Relaxed crystal structures

TlTa(BO3)2 (R-3), relaxed in PBEsol:
{"group": "R-3", "cell": {"a": 5.104, "c": 17.411}, "sites": [["Tl", "3a", 0, 0, 0], ["Ta", "3b", 0, 0, 0.5], ["B", "6c", 0, 0, 0.2316], ["O", "18f", 0.0264, 0.4719, 0.8992]]}

BaTi(BO3)2 (R-3), relaxed in PBEsol:
{"group": "R-3", "cell": {"a": 5.023, "c": 16.337}, "sites": [["Ba", "3a", 0, 0, 0], ["Ti", "3b", 0, 0, 0.5], ["B", "6c", 0, 0, 0.2341], ["O", "18f", 0.0232, 0.4605, 0.9037]]}

BaPo(BO3)2 (R-3), relaxed in PBEsol:
{"group": "R-3", "cell": {"a": 5.183, "c": 18.277}, "sites": [["Ba", "3a", 0, 0, 0], ["Po", "3b", 0, 0, 0.5], ["B", "6c", 0, 0, 0.2373], ["O", "18f", 0.0487, 0.4228, 0.9067]]}

BaSn(BO3)2 (R-3), relaxed in PBEsol:
{"group": "R-3", "cell": {"a": 5.025, "c": 17.614}, "sites": [["Ba", "3a", 0, 0, 0], ["Sn", "3b", 0, 0, 0.5], ["B", "6c", 0, 0, 0.2313], ["O", "18f", 0.0343, 0.4268, 0.9023]]}

TlSb(BO3)2 (R-3), relaxed in PBEsol:
{"group": "R-3", "cell": {"a": 4.897, "c": 19.247}, "sites": [["Tl", "3a", 0, 0, 0], ["Sb", "3b", 0, 0, 0.5], ["B", "6c", 0, 0, 0.2226], ["O", "18f", 0.0306, 0.413, 0.893]]}

BaPo(BO3)2 (R-3), relaxed in r2SCAN:
{"group": "R-3", "cell": {"a": 5.201, "c": 18.34}, "sites": [["Ba", "3a", 0, 0, 0], ["Po", "3b", 0, 0, 0.5], ["B", "6c", 0, 0, 0.2374], ["O", "18f", 0.0482, 0.4283, 0.9066]]}
